Relaxed structures: Hg0.0625Mg0.9375S/MgS on GaAs(001)

Each layer is strained to the substrate's lattice, and an alloy is one quasirandom cell.

A superlattice of the two layers (Hg2Mg46S48), relaxed in r2SCAN:
96
Lattice="7.9917 0 0 0 7.9917 0 0 0 33.9457" pbc="T T T"
Hg 0 0 0.717
Mg 3.996 0 0.713
Mg 0 3.996 0.75
Mg 3.996 3.996 0.731
S 2.079 0 2.215
S 5.913 0 2.215
S 2.001 3.996 2.151
S 5.991 3.996 2.151
Mg 2.002 2.014 3.584
Mg 5.99 2.014 3.584
Mg 2.002 5.978 3.584
Mg 5.99 5.978 3.584
S 0 2 4.987
S 3.996 2.004 4.996
S 0 5.991 4.986
S 3.996 5.987 4.996
Mg 0 0 6.399
Mg 3.996 0 6.396
Mg 0 3.996 6.403
Mg 3.996 3.996 6.4
S 2 0 7.812
S 5.992 0 7.812
S 2.004 3.996 7.803
S 5.988 3.996 7.803
Mg 2.014 2.002 9.215
Mg 5.978 2.002 9.215
Mg 2.014 5.99 9.215
Mg 5.978 5.99 9.215
S 3.996 2 10.648
S 0 2.08 10.585
S 0 5.911 10.585
S 3.996 5.992 10.648
Hg 0 0 12.074
Mg 3.996 0 12.052
Mg 0 3.996 12.089
Mg 3.996 3.996 12.067
S 2.002 3.996 13.49
S 5.99 3.996 13.49
S 2.084 0 13.561
S 5.908 0 13.561
Mg 2.006 2.017 14.926
Mg 5.986 2.017 14.926
Mg 2.006 5.975 14.926
Mg 5.986 5.975 14.926
S 0 2.003 16.323
S 3.996 2.01 16.346
S 0 5.989 16.323
S 3.996 5.981 16.346
Mg 0 0 17.729
Mg 3.996 0 17.737
Mg 0 3.996 17.74
Mg 3.996 3.996 17.76
S 1.995 0 19.144
S 5.996 0 19.144
S 1.992 3.996 19.156
S 6 3.996 19.156
Mg 1.996 1.995 20.557
Mg 5.995 1.995 20.557
Mg 1.996 5.997 20.557
Mg 5.995 5.997 20.557
S 0 1.997 21.966
S 3.996 1.997 21.964
S 0 5.995 21.966
S 3.996 5.995 21.964
Mg 0 0 23.373
Mg 3.996 0 23.373
Mg 0 3.996 23.372
Mg 3.996 3.996 23.372
S 1.997 0 24.779
S 5.995 0 24.779
S 1.997 3.996 24.781
S 5.994 3.996 24.781
Mg 1.995 1.996 26.188
Mg 5.997 1.996 26.188
Mg 1.995 5.995 26.188
Mg 5.997 5.995 26.188
S 0 1.995 27.601
S 3.996 1.992 27.59
S 0 5.996 27.601
S 3.996 6 27.59
Mg 0 0 29.016
Mg 3.996 0 29.006
Mg 0 3.996 29.007
Mg 3.996 3.996 28.984
S 2.002 0 30.422
S 5.99 0 30.422
S 2.01 3.996 30.4
S 5.982 3.996 30.4
Mg 2.018 2.006 31.819
Mg 5.974 2.006 31.819
Mg 2.018 5.985 31.819
Mg 5.974 5.985 31.819
S 0 2.086 33.184
S 0 5.906 33.184
S 3.996 2.001 33.255
S 3.996 5.99 33.255
